Relaxed structures from a DFT study of one H2 molecule in amorphous SiO2

They can include metastable forms, forms that only their symmetry keeps from distorting, and reference structures, such as a clean host or a free molecule. Many lattices were held, and may come from another functional. Learned potentials proposed many of the starting structures, and made any amorphous part.

A cell of the film with one added H2 (2 H, 72 O and 36 Si atoms), relaxed in r2SCAN+rVV10:
110
Lattice="11.7281 0.0129 -0.0083 0.0129 11.4017 0.174 -0.0083 0.174 11.5722" pbc="T T T"
Si 3.396 1.831 0.226
Si 11.464 8.779 0.234
Si 2.347 10.316 0.242
O 2.454 0.528 0.263
O 3.643 5.279 0.395
Si 5.247 5.381 0.513
O 0.785 9.96 0.517
O 8.78 6.436 0.843
O 7.843 11.15 0.937
O 11.366 3.272 1.023
O 3.225 9.482 1.328
O 10.848 8.032 1.545
O 5.85 9.442 1.527
O 3.834 2.449 1.666
H 2.121 6.928 1.906
Si 9.352 7.489 1.934
Si 7.332 9.973 1.923
O 8.35 8.741 2.037
O 5.474 5.643 2.098
Si 4.472 9.844 2.289
Si 0.064 3.666 2.529
H 1.865 7.208 2.547
O 4.376 11.425 2.492
Si 4.5 1.519 2.819
O 1.604 3.276 2.774
O 11.613 5.264 2.878
O 6.083 1.774 3.057
O 8.705 1.366 3.329
O 9.463 6.687 3.338
O 7.167 10.67 3.378
O 10.824 2.839 3.482
Si 4.927 5.549 3.633
Si 7.237 0.798 3.684
O 3.84 4.369 3.787
O 4.453 9.27 3.785
Si 2.702 3.24 3.968
Si 10.793 6.052 4.03
O 3.546 1.844 4.088
Si 9.426 2.55 4.175
O 8.338 3.761 4.183
O 4.175 6.824 4.269
O 6.272 5.39 4.509
O 11.5 7.309 4.794
Si 4.115 8.26 4.985
O 10.496 4.984 5.228
O 7.034 0.792 5.28
O 1.821 3.368 5.314
Si 7.318 4.446 5.251
O 2.636 8.634 5.543
O 9.743 2.104 5.69
O 6.444 3.295 5.977
O 9.601 8.828 5.976
Si 10.923 7.908 6.201
O 5.114 8.364 6.263
O 8.178 5.268 6.36
Si 6.675 1.787 6.494
Si 9.771 5.278 6.667
Si 2.069 3.699 6.861
O 2.252 5.311 6.933
O 0.406 8.677 6.936
O 9.365 11.142 6.904
Si 9.38 1.297 7.041
Si 2.014 8.818 7.026
O 5.328 1.239 7.145
O 10.341 6.708 7.13
O 7.2 9.578 7.149
Si 8.817 9.659 7.128
O 3.4 2.995 7.393
O 7.911 1.772 7.542
Si 5.81 8.877 7.634
O 2.388 10.23 7.721
O 0.852 3.229 7.799
O 10.117 4.198 7.801
O 2.705 7.675 7.978
O 10.506 1.634 8.14
Si 4.375 2.014 8.187
Si 2.235 6.169 8.294
Si 11.12 3.101 8.439
O 4.869 9.912 8.477
O 9.314 9.136 8.585
O 6.14 7.642 8.655
O 0.714 6.25 8.837
O 3.55 0.808 8.885
Si 3.45 10.594 8.903
O 5.319 2.94 9.143
O 3.086 5.385 9.431
O 11.197 3.27 10.034
O 7.897 6.113 9.982
O 8.489 11.2 10.038
Si 6.826 7.34 10.097
Si 8.881 9.62 10.061
O 2.873 10.081 10.334
Si 0.269 6.413 10.374
O 10.435 6.171 10.452
O 7.621 8.704 10.558
O 7.323 2.033 10.702
Si 5.888 2.745 10.656
O 2.695 3.196 10.936
Si 2.631 4.817 10.896
O 0.569 7.903 10.904
O 10.147 9.49 11.036
Si 8.332 0.844 11.106
Si 9.029 5.739 11.076
O 4.86 1.625 11.235
O 1.149 5.36 11.238
O 5.771 6.833 11.225
Si 10.341 3.095 11.398
O 9.107 4.163 11.413
O 9.723 1.596 11.491
O 5.879 4.162 11.477

A cell of the film with one added H2 (2 H, 72 O and 36 Si atoms), relaxed in r2SCAN+rVV10:
110
Lattice="11.7281 0.0129 -0.0083 0.0129 11.4017 0.174 -0.0083 0.174 11.5722" pbc="T T T"
O 2.48 0.55 0.217
Si 3.413 1.86 0.177
Si 11.486 8.809 0.165
Si 2.376 10.337 0.2
O 3.659 5.309 0.351
Si 5.264 5.412 0.465
O 0.812 9.982 0.458
O 8.796 6.468 0.789
O 7.862 11.182 0.89
O 11.388 3.312 0.971
O 3.24 9.497 1.299
O 10.88 8.048 1.472
O 5.875 9.468 1.489
O 3.852 2.477 1.618
Si 9.381 7.52 1.875
Si 7.359 10.003 1.877
O 8.383 8.775 1.982
O 5.495 5.667 2.05
Si 4.495 9.871 2.249
O 4.384 0.052 2.262
Si 0.089 3.705 2.477
O 1.622 3.29 2.727
Si 4.52 1.546 2.767
O 11.67 5.308 2.834
O 6.102 1.803 3.001
H 11.223 10.49 3.211
H 10.644 10.96 3.22
O 8.721 1.411 3.275
O 9.5 6.716 3.277
O 7.2 10.702 3.333
O 10.829 2.896 3.424
Si 7.258 0.833 3.633
Si 4.936 5.582 3.581
O 3.853 4.398 3.738
O 4.48 9.313 3.751
Si 2.721 3.263 3.92
O 3.57 1.869 4.04
Si 10.83 6.09 3.979
Si 9.436 2.599 4.123
O 8.341 3.803 4.133
O 4.168 6.862 4.19
O 6.273 5.435 4.473
O 11.526 7.348 4.748
Si 4.128 8.288 4.936
O 7.053 0.832 5.227
Si 7.325 4.487 5.205
O 10.515 5.022 5.173
O 1.84 3.391 5.266
O 2.655 8.671 5.502
O 9.759 2.145 5.634
O 6.453 3.333 5.93
O 9.62 8.863 5.923
Si 10.941 7.945 6.152
O 5.132 8.367 6.212
O 8.195 5.304 6.31
Si 6.691 1.825 6.443
Si 9.789 5.313 6.613
Si 2.091 3.722 6.812
O 9.372 11.18 6.843
O 2.284 5.333 6.882
O 0.422 8.711 6.894
Si 9.396 1.334 6.983
Si 2.031 8.848 6.985
O 5.35 1.266 7.096
O 10.357 6.743 7.079
O 7.215 9.601 7.087
Si 8.832 9.694 7.07
O 3.418 3.013 7.345
O 7.93 1.815 7.489
Si 5.829 8.896 7.578
O 0.871 3.259 7.748
O 10.137 4.231 7.745
O 2.402 10.256 7.688
O 2.72 7.7 7.932
O 10.524 1.667 8.083
Si 4.397 2.038 8.14
Si 2.256 6.191 8.243
Si 11.137 3.133 8.386
O 4.889 9.934 8.417
O 9.329 9.177 8.53
O 6.161 7.667 8.604
O 3.577 0.83 8.842
O 0.731 6.263 8.777
Si 3.476 10.617 8.86
O 5.339 2.968 9.094
O 3.105 5.411 9.386
O 7.913 6.14 9.931
O 11.213 3.3 9.981
Si 6.844 7.369 10.047
Si 8.897 9.655 10.008
O 8.503 11.235 9.991
Si 0.286 6.441 10.313
O 2.917 10.101 10.297
O 10.452 6.204 10.396
O 7.641 8.733 10.505
Si 5.906 2.777 10.608
O 7.342 2.067 10.657
O 0.587 7.938 10.824
O 2.708 3.226 10.893
Si 2.646 4.848 10.851
Si 9.047 5.769 11.024
O 10.166 9.529 10.98
Si 8.352 0.878 11.06
O 4.878 1.657 11.186
O 1.165 5.395 11.186
O 5.789 6.864 11.177
Si 10.362 3.127 11.349
O 9.743 1.628 11.445
O 5.896 4.195 11.426
O 9.127 4.194 11.364

A cell of the film with one added H2 (2 H, 72 O and 36 Si atoms), relaxed in r2SCAN+rVV10:
110
Lattice="11.7281 0.0129 -0.0083 0.0129 11.4017 0.174 -0.0083 0.174 11.5722" pbc="T T T"
O 2.486 0.506 0.305
Si 3.407 1.823 0.259
Si 11.479 8.776 0.265
Si 2.373 10.29 0.3
O 3.642 5.27 0.414
Si 5.245 5.385 0.536
O 0.808 9.945 0.564
O 8.763 6.45 0.901
O 7.84 11.162 0.972
O 11.361 3.28 1.092
O 3.228 9.461 1.414
O 10.857 8.029 1.573
O 5.863 9.44 1.583
O 3.825 2.455 1.699
Si 9.361 7.501 1.98
Si 7.343 9.986 1.966
O 5.461 5.64 2.123
O 8.373 8.764 2.082
Si 4.488 9.849 2.35
O 4.393 11.434 2.518
Si 0.067 3.676 2.596
Si 4.511 1.53 2.842
O 1.603 3.262 2.833
O 11.646 5.279 2.95
O 6.095 1.796 3.053
O 8.704 1.403 3.386
O 9.483 6.702 3.385
O 7.185 10.692 3.416
O 10.817 2.873 3.561
Si 7.234 0.824 3.711
Si 4.902 5.572 3.655
O 3.83 4.381 3.834
O 4.484 9.308 3.859
Si 2.711 3.234 4.018
O 3.574 1.849 4.125
Si 10.808 6.07 4.09
Si 9.4 2.603 4.229
O 8.318 3.821 4.194
O 4.127 6.855 4.252
O 6.245 5.451 4.54
O 11.512 7.328 4.851
Si 4.111 8.268 5.023
O 6.983 0.819 5.298
Si 7.294 4.495 5.267
O 10.487 5.011 5.293
O 1.834 3.332 5.367
O 2.642 8.66 5.594
O 9.662 2.18 5.762
O 6.412 3.336 5.972
O 9.625 8.89 5.997
Si 10.923 7.944 6.245
O 5.114 8.315 6.302
O 8.148 5.31 6.384
Si 6.598 1.825 6.495
Si 9.736 5.324 6.717
Si 2.009 3.687 6.917
O 9.312 11.194 6.935
O 2.203 5.299 6.968
O 0.408 8.698 6.991
O 5.229 1.292 7.111
Si 9.284 1.346 7.094
Si 2.018 8.823 7.078
Si 8.812 9.693 7.149
O 10.303 6.759 7.17
O 7.199 9.563 7.157
O 3.299 2.992 7.543
O 7.801 1.785 7.58
Si 5.821 8.852 7.659
O 0.745 3.233 7.795
O 2.397 10.22 7.798
O 10.051 4.267 7.882
O 2.695 7.659 8.012
O 10.373 1.697 8.22
Si 4.34 2.013 8.243
Si 2.209 6.159 8.328
Si 11.04 3.144 8.494
O 4.887 9.891 8.505
O 9.319 9.173 8.604
O 6.164 7.628 8.686
O 0.691 6.245 8.88
O 3.589 0.775 8.967
Si 3.477 10.566 8.969
O 5.323 2.926 9.171
H 0.431 0.336 9.43
O 3.066 5.371 9.457
H 0.926 0.772 9.777
O 7.904 6.109 10.034
O 11.176 3.306 10.088
Si 6.838 7.341 10.134
Si 8.895 9.63 10.091
O 8.503 11.209 10.082
Si 0.268 6.406 10.425
O 2.931 10.038 10.407
O 10.434 6.184 10.53
O 7.64 8.705 10.586
O 7.338 2.047 10.73
Si 5.899 2.75 10.684
Si 2.626 4.801 10.925
O 0.59 7.895 10.945
O 2.694 3.178 10.963
Si 8.341 0.856 11.145
Si 9.025 5.745 11.142
O 10.171 9.492 11.055
O 4.88 1.633 11.282
O 1.146 5.343 11.277
O 5.772 6.843 11.257
O 9.728 1.606 11.545
Si 10.338 3.108 11.463
O 5.887 4.172 11.496
O 9.101 4.173 11.492

A cell of the film with one added H2 (2 H, 72 O and 36 Si atoms), relaxed in r2SCAN+rVV10:
110
Lattice="11.5768 0.2785 -0.1733 0.2785 11.6497 -0.3982 -0.1733 -0.3982 12.0152" pbc="T T T"
O 2.841 7.277 -0.079
O 5.142 8.752 -0.088
Si 1.234 6.989 0.007
Si 5.31 3.135 0.092
O 0.293 8.32 0.114
Si 11.191 0.368 0.212
Si 0.315 3.057 0.582
Si 3.821 8.3 0.737
O 11.549 1.811 0.831
O 4.291 4.174 0.833
O 2.906 9.653 0.795
O 10.869 10.899 0.808
O 9.377 8.601 0.971
Si 10.862 9.299 1.017
O 1.82 3.347 1.075
O 10.859 4.331 1.119
O 5.79 2.059 1.227
O 1.033 6.269 1.424
Si 3.123 3.778 1.903
O 7.1 7.465 1.993
O 9.407 6.21 2.105
O 4.397 7.675 2.124
Si 8.703 7.655 2.133
Si 10.439 5.044 2.492
O 11.311 9.145 2.573
Si 5.136 1.8 2.713
O 3.686 2.529 2.763
O 2.76 4.996 2.908
Si 1.476 5.985 2.942
Si 5.82 7.871 2.921
O 4.874 0.254 3.13
O 5.981 9.451 3.192
O 9.74 3.927 3.382
O 0.138 5.286 3.538
O 9.024 8.348 3.579
O 6.149 2.533 3.733
O 1.824 7.328 3.759
Si 10.371 9.191 3.905
Si 5.472 10.8 3.887
O 5.862 7.005 4.293
O 9.921 10.682 4.303
O 9.41 1.666 4.532
Si 9.453 3.268 4.795
O 6.662 11.435 4.755
O 4.287 10.392 4.908
O 11.279 8.495 5.043
Si 6.445 3.282 5.127
O 7.975 3.779 5.216
Si 1.288 7.887 5.188
O 5.483 4.566 5.3
Si 9.568 0.403 5.523
O 2.073 9.235 5.581
Si 5.629 6.147 5.652
O 10.546 3.68 5.939
Si 3.253 10.185 6.128
O 1.567 6.685 6.222
O 6.243 2.192 6.309
O 4.247 6.682 6.305
O 10.92 0.618 6.379
Si 6.724 0.656 6.454
O 8.328 0.455 6.589
O 6.848 6.28 6.722
O 2.438 0.01 6.898
Si 2.87 6.348 7.102
Si 10.274 3.919 7.539
O 2.84 4.797 7.47
O 9.054 4.946 7.539
O 3.826 9.527 7.509
O 5.925 0.115 7.748
Si 10.896 1.116 7.921
O 3.226 2.32 7.94
Si 7.848 5.902 7.947
O 9.949 2.429 8.129
Si 2.364 0.979 8.178
O 10.631 11.488 8.34
O 2.758 7.282 8.42
O 7.154 9.539 8.368
O 0.813 1.297 8.492
O 11.462 4.534 8.462
O 8.514 7.282 8.483
Si 3.27 3.777 8.635
Si 6.744 11.068 8.694
Si 3.597 8.601 8.83
O 7.113 5.082 9.131
O 4.715 4.18 9.207
O 5.045 8.082 9.314
Si 8.113 8.606 9.296
O 2.962 0.25 9.475
Si 9.548 11.17 9.489
O 7.816 0.164 9.588
O 9.384 9.549 9.689
O 2.206 3.848 9.843
O 5.628 11.154 9.851
Si 0.644 4.185 10.071
Si 5.919 4.71 10.139
O 2.827 9.297 10.075
O 7.284 8.143 10.62
Si 4.033 0.349 10.663
Si 5.744 7.657 10.707
O 0.573 5.632 10.821
O 5.57 6.069 10.936
O 4.366 1.888 10.962
O 0.039 2.997 11.009
H 9.209 5.898 10.969
O 9.829 0.252 11.191
O 6.25 3.595 11.289
H 9.225 5.225 11.289
O 1.051 10.732 11.32
Si 2.538 10.137 11.444
O 3.627 11.333 11.563

A cell of the film with one added H2 (2 H, 72 O and 36 Si atoms), relaxed in r2SCAN+rVV10:
110
Lattice="11.5768 0.2785 -0.1733 0.2785 11.6497 -0.3982 -0.1733 -0.3982 12.0152" pbc="T T T"
O 3.806 11.724 -0.449
O 2.835 7.271 -0.087
O 5.139 8.745 -0.091
Si 1.227 6.988 0.009
Si 5.3 3.137 0.096
O 0.289 8.32 0.119
Si 11.205 0.367 0.204
Si 0.328 3.055 0.587
Si 3.819 8.289 0.732
O 11.569 1.805 0.828
O 2.907 9.644 0.793
O 10.881 10.908 0.809
O 4.299 4.182 0.852
O 9.366 8.634 0.967
Si 10.861 9.309 1.016
O 1.835 3.347 1.072
O 10.869 4.311 1.139
O 5.783 2.049 1.219
O 1.038 6.266 1.427
Si 3.127 3.78 1.917
O 9.426 6.234 2.047
O 7.101 7.464 1.987
O 4.397 7.657 2.117
Si 8.703 7.668 2.118
Si 10.43 5.06 2.486
O 11.308 9.148 2.572
Si 5.142 1.798 2.712
O 3.696 2.533 2.775
O 2.748 4.989 2.926
Si 1.47 5.988 2.949
Si 5.819 7.862 2.915
O 4.877 0.254 3.133
O 5.967 9.444 3.179
O 9.683 3.993 3.398
O 0.123 5.304 3.543
O 9.025 8.341 3.574
H 0.738 1.965 3.735
O 6.171 2.531 3.718
O 1.821 7.333 3.761
Si 10.367 9.194 3.903
Si 5.469 10.792 3.883
H 0.977 2.467 4.233
O 5.871 7.003 4.291
O 9.912 10.686 4.295
O 9.447 1.678 4.497
Si 9.453 3.276 4.794
O 6.665 11.409 4.756
O 4.281 10.387 4.902
O 11.275 8.503 5.044
Si 6.438 3.269 5.124
Si 1.283 7.89 5.191
O 7.973 3.735 5.262
O 5.487 4.562 5.282
Si 9.572 0.419 5.5
Si 5.63 6.14 5.647
O 2.071 9.235 5.59
O 10.551 3.688 5.935
Si 3.254 10.184 6.129
O 1.562 6.683 6.221
O 6.188 2.174 6.291
O 4.244 6.677 6.291
O 10.919 0.62 6.369
Si 6.715 0.653 6.443
O 8.326 0.498 6.557
O 6.84 6.263 6.731
O 2.445 0.011 6.9
Si 2.87 6.345 7.094
Si 10.278 3.919 7.537
O 2.842 4.794 7.462
O 9.061 4.95 7.542
O 3.835 9.526 7.507
O 5.936 0.109 7.745
Si 10.893 1.113 7.911
O 3.221 2.32 7.952
Si 7.851 5.901 7.953
O 9.95 2.428 8.122
Si 2.362 0.976 8.182
O 10.625 11.483 8.326
O 2.764 7.279 8.412
O 7.153 9.541 8.383
O 0.809 1.291 8.49
O 11.467 4.527 8.463
O 8.512 7.287 8.476
Si 3.274 3.782 8.635
Si 6.748 11.074 8.698
Si 3.604 8.596 8.825
O 4.726 4.182 9.192
O 7.136 5.084 9.155
O 5.052 8.074 9.31
Si 8.115 8.604 9.303
O 2.956 0.246 9.48
Si 9.553 11.169 9.486
O 7.822 0.168 9.589
O 9.385 9.55 9.694
O 2.213 3.873 9.847
O 5.631 11.175 9.853
Si 0.647 4.186 10.074
Si 5.923 4.707 10.139
O 2.836 9.29 10.072
O 7.287 8.132 10.623
Si 4.028 0.356 10.667
Si 5.745 7.65 10.706
O 0.548 5.63 10.829
O 5.564 6.063 10.937
O 4.339 1.899 10.969
O 0.049 2.997 11.015
O 9.844 0.253 11.182
O 6.243 3.588 11.288
O 1.059 10.723 11.31
Si 2.545 10.128 11.442

A cell of the film with one added H2 (2 H, 72 O and 36 Si atoms), relaxed in r2SCAN+rVV10:
110
Lattice="11.5768 0.2785 -0.1733 0.2785 11.6497 -0.3982 -0.1733 -0.3982 12.0152" pbc="T T T"
O 2.843 7.273 -0.087
O 5.144 8.747 -0.092
Si 1.234 6.988 0
Si 5.303 3.137 0.089
O 0.298 8.322 0.108
Si 11.196 0.37 0.205
H 7.591 10.694 0.534
H 7.629 11.437 0.491
Si 0.32 3.057 0.572
Si 3.823 8.295 0.732
O 11.554 1.812 0.824
O 4.29 4.178 0.835
O 2.908 9.648 0.79
O 10.873 10.901 0.801
O 9.382 8.599 0.962
Si 10.866 9.301 1.009
O 1.822 3.348 1.073
O 10.862 4.332 1.102
O 5.784 2.058 1.222
O 1.036 6.27 1.418
Si 3.122 3.78 1.904
O 7.102 7.471 1.984
O 9.402 6.206 2.079
O 4.4 7.671 2.121
Si 8.706 7.654 2.123
Si 10.436 5.043 2.474
O 11.313 9.147 2.566
Si 5.134 1.799 2.71
O 3.685 2.53 2.763
O 2.755 4.995 2.91
Si 1.473 5.987 2.937
Si 5.824 7.87 2.918
O 4.87 0.254 3.127
O 5.981 9.451 3.187
O 9.74 3.929 3.37
O 0.13 5.292 3.526
O 9.031 8.339 3.571
O 6.152 2.531 3.726
O 1.822 7.329 3.753
Si 10.373 9.191 3.897
Si 5.475 10.801 3.882
O 5.876 7.005 4.29
O 9.917 10.681 4.293
O 9.418 1.666 4.519
O 6.666 11.436 4.747
Si 9.457 3.268 4.783
O 4.293 10.392 4.906
O 11.281 8.5 5.038
Si 6.448 3.281 5.12
O 7.979 3.775 5.209
Si 1.29 7.89 5.183
O 5.487 4.566 5.292
Si 9.571 0.403 5.512
Si 5.634 6.146 5.649
O 2.077 9.237 5.574
O 10.55 3.683 5.927
Si 3.256 10.186 6.124
O 1.57 6.687 6.217
O 6.243 2.193 6.303
O 4.251 6.687 6.293
O 10.922 0.613 6.37
Si 6.727 0.657 6.447
O 8.332 0.46 6.579
O 6.845 6.269 6.732
O 2.443 0.011 6.894
Si 2.876 6.348 7.092
Si 10.28 3.917 7.528
O 2.852 4.796 7.454
O 9.06 4.944 7.534
O 3.827 9.527 7.504
O 5.932 0.111 7.74
Si 10.898 1.111 7.911
O 3.227 2.32 7.94
Si 7.857 5.901 7.951
O 9.953 2.427 8.117
Si 2.365 0.978 8.175
O 10.63 11.485 8.332
O 2.764 7.277 8.414
O 7.158 9.539 8.371
O 0.813 1.294 8.485
O 11.47 4.529 8.451
O 8.523 7.285 8.474
Si 3.281 3.781 8.624
Si 6.748 11.07 8.69
Si 3.599 8.599 8.825
O 4.734 4.178 9.184
O 7.143 5.088 9.155
O 5.049 8.084 9.308
Si 8.118 8.604 9.296
O 2.96 0.248 9.473
Si 9.55 11.17 9.485
O 7.819 0.167 9.584
O 9.385 9.55 9.691
O 2.22 3.87 9.835
O 5.629 11.163 9.844
Si 0.653 4.185 10.062
Si 5.926 4.708 10.134
O 2.828 9.293 10.07
O 7.287 8.13 10.615
Si 4.033 0.351 10.659
Si 5.744 7.653 10.701
O 0.56 5.629 10.819
O 5.559 6.066 10.927
O 4.356 1.893 10.96
O 0.056 2.992 10.997
O 9.836 0.256 11.182
O 6.246 3.593 11.287
O 1.056 10.732 11.315
Si 2.542 10.133 11.44
O 3.632 11.328 11.559

A cell of the film with one added H2 (2 H, 72 O and 36 Si atoms), relaxed in r2SCAN+rVV10:
110
Lattice="11.5768 0.2785 -0.1733 0.2785 11.6497 -0.3982 -0.1733 -0.3982 12.0152" pbc="T T T"
O 3.804 11.725 -0.451
O 2.839 7.276 -0.088
O 5.141 8.75 -0.085
Si 1.232 6.989 0.004
Si 5.294 3.136 0.096
O 0.291 8.321 0.113
Si 11.195 0.371 0.214
Si 0.317 3.06 0.577
Si 3.818 8.296 0.736
O 11.545 1.816 0.831
O 4.286 4.18 0.844
O 2.903 9.649 0.795
O 10.883 10.9 0.813
O 9.376 8.605 0.968
Si 10.863 9.3 1.017
O 1.817 3.348 1.082
O 10.86 4.342 1.102
O 5.769 2.052 1.224
O 1.04 6.275 1.425
H 7.842 11.246 1.663
Si 3.118 3.781 1.914
O 7.095 7.472 1.988
H 8.273 11.717 2.047
O 9.394 6.208 2.086
O 4.393 7.67 2.124
Si 8.698 7.658 2.127
Si 10.432 5.046 2.477
O 11.308 9.14 2.574
Si 5.126 1.795 2.716
O 3.681 2.533 2.775
O 2.751 4.996 2.921
Si 1.47 5.99 2.945
Si 5.816 7.871 2.922
O 4.851 0.253 3.138
O 5.973 9.452 3.19
O 9.747 3.921 3.369
O 0.124 5.298 3.53
O 9.021 8.342 3.576
O 6.151 2.523 3.729
O 1.82 7.329 3.766
Si 10.367 9.186 3.905
Si 5.463 10.799 3.889
O 5.87 7.006 4.295
O 9.921 10.678 4.305
O 9.412 1.663 4.526
Si 9.456 3.267 4.784
O 6.651 11.435 4.758
O 4.281 10.38 4.91
O 11.271 8.49 5.046
Si 6.448 3.281 5.118
O 7.977 3.779 5.201
Si 1.281 7.887 5.194
O 5.485 4.565 5.288
Si 9.568 0.401 5.522
O 2.061 9.238 5.588
Si 5.629 6.143 5.651
O 10.546 3.681 5.931
Si 3.247 10.183 6.132
O 1.564 6.686 6.229
O 6.249 2.197 6.307
O 4.245 6.683 6.296
O 10.92 0.616 6.379
Si 6.722 0.658 6.454
O 8.327 0.454 6.585
O 6.837 6.265 6.737
O 2.441 0.011 6.899
Si 2.872 6.345 7.099
Si 10.276 3.919 7.532
O 2.849 4.792 7.458
O 9.055 4.945 7.536
O 3.82 9.523 7.511
O 5.927 0.121 7.751
Si 10.898 1.116 7.919
O 3.23 2.318 7.948
Si 7.851 5.9 7.955
O 9.95 2.429 8.123
Si 2.365 0.978 8.181
O 10.633 11.489 8.342
O 2.766 7.271 8.423
O 7.153 9.544 8.378
O 0.814 1.298 8.491
O 11.466 4.53 8.457
O 8.513 7.286 8.477
Si 3.28 3.78 8.63
Si 6.747 11.076 8.698
Si 3.595 8.597 8.832
O 4.731 4.183 9.191
O 7.141 5.085 9.162
O 5.047 8.087 9.316
Si 8.113 8.606 9.3
O 2.96 0.244 9.477
Si 9.551 11.17 9.49
O 7.821 0.169 9.587
O 9.383 9.55 9.691
O 2.216 3.871 9.839
O 5.632 11.171 9.856
Si 0.65 4.185 10.066
Si 5.923 4.71 10.142
O 2.822 9.292 10.075
O 7.285 8.137 10.623
Si 4.03 0.354 10.666
Si 5.743 7.656 10.709
O 0.555 5.627 10.826
O 5.561 6.068 10.935
O 4.344 1.897 10.964
O 0.056 2.99 11.001
O 9.83 0.249 11.194
O 6.239 3.592 11.294
O 1.056 10.739 11.319
Si 2.538 10.134 11.445

A cell of the film with one added H2 (2 H, 72 O and 36 Si atoms), relaxed in r2SCAN+rVV10:
110
Lattice="11.5768 0.2785 -0.1733 0.2785 11.6497 -0.3982 -0.1733 -0.3982 12.0152" pbc="T T T"
O 2.857 7.289 -0.051
O 5.158 8.765 -0.051
O 3.547 0.084 -0.015
Si 1.247 7.01 0.037
Si 5.317 3.142 0.133
O 0.31 8.345 0.139
Si 11.209 0.391 0.242
Si 0.323 3.083 0.598
Si 3.837 8.31 0.771
O 2.919 9.661 0.834
O 10.89 10.924 0.844
O 11.553 1.84 0.854
O 4.301 4.187 0.867
O 9.393 8.633 0.999
Si 10.882 9.323 1.045
O 1.825 3.377 1.095
O 10.873 4.37 1.126
O 5.782 2.057 1.267
O 1.051 6.305 1.462
Si 3.128 3.796 1.931
H 6.857 4.949 1.985
O 7.119 7.499 2.024
O 9.437 6.248 2.129
H 7.192 4.332 2.233
O 4.417 7.687 2.159
Si 8.723 7.688 2.163
Si 10.459 5.07 2.508
O 11.333 9.159 2.6
Si 5.118 1.799 2.75
O 3.673 2.537 2.789
O 2.775 5.014 2.938
Si 1.494 6.008 2.977
Si 5.838 7.89 2.96
O 4.85 0.253 3.163
O 5.996 9.467 3.239
O 9.771 3.939 3.391
O 0.156 5.304 3.565
O 9.041 8.377 3.61
O 6.124 2.514 3.789
O 1.844 7.344 3.804
Si 10.393 9.213 3.931
Si 5.475 10.816 3.927
O 5.886 7.015 4.326
O 9.952 10.709 4.319
O 9.412 1.69 4.561
Si 9.461 3.294 4.806
O 6.66 11.476 4.781
O 4.302 10.393 4.955
O 11.292 8.515 5.074
Si 6.453 3.298 5.156
O 7.979 3.816 5.197
Si 1.3 7.903 5.23
O 5.484 4.577 5.332
Si 9.586 0.424 5.546
O 2.083 9.249 5.633
Si 5.634 6.158 5.684
O 10.547 3.708 5.957
Si 3.267 10.196 6.176
O 1.569 6.698 6.265
O 4.249 6.703 6.323
O 10.938 0.644 6.401
O 6.297 2.226 6.362
Si 6.746 0.678 6.487
O 8.348 0.453 6.614
O 6.839 6.282 6.773
O 2.459 0.024 6.941
Si 2.881 6.36 7.132
O 2.864 4.806 7.489
Si 10.28 3.938 7.559
O 9.05 4.953 7.562
O 3.841 9.538 7.556
O 5.944 0.13 7.776
Si 10.913 1.135 7.944
O 3.249 2.332 7.989
Si 7.854 5.914 7.988
O 9.963 2.447 8.149
Si 2.379 0.994 8.22
O 7.163 9.551 8.406
O 10.647 11.505 8.361
O 0.827 1.32 8.519
O 11.466 4.559 8.484
O 2.774 7.286 8.456
O 8.526 7.296 8.508
Si 3.29 3.797 8.667
Si 6.76 11.084 8.723
Si 3.611 8.605 8.872
O 4.734 4.207 9.238
O 7.147 5.102 9.197
Si 8.127 8.617 9.328
O 5.059 8.082 9.354
O 2.964 0.261 9.52
Si 9.567 11.182 9.511
O 7.834 0.177 9.615
O 9.4 9.562 9.711
O 2.217 3.888 9.867
O 5.642 11.176 9.879
Si 0.652 4.208 10.093
O 2.839 9.301 10.116
Si 5.936 4.722 10.183
Si 4.045 0.362 10.7
Si 5.762 7.665 10.748
O 7.302 8.152 10.653
O 0.567 5.647 10.861
O 4.367 1.902 11
O 0.053 3.011 11.023
O 5.589 6.078 10.989
O 9.85 0.261 11.214
O 6.258 3.594 11.321
O 1.074 10.755 11.36
Si 2.556 10.147 11.484
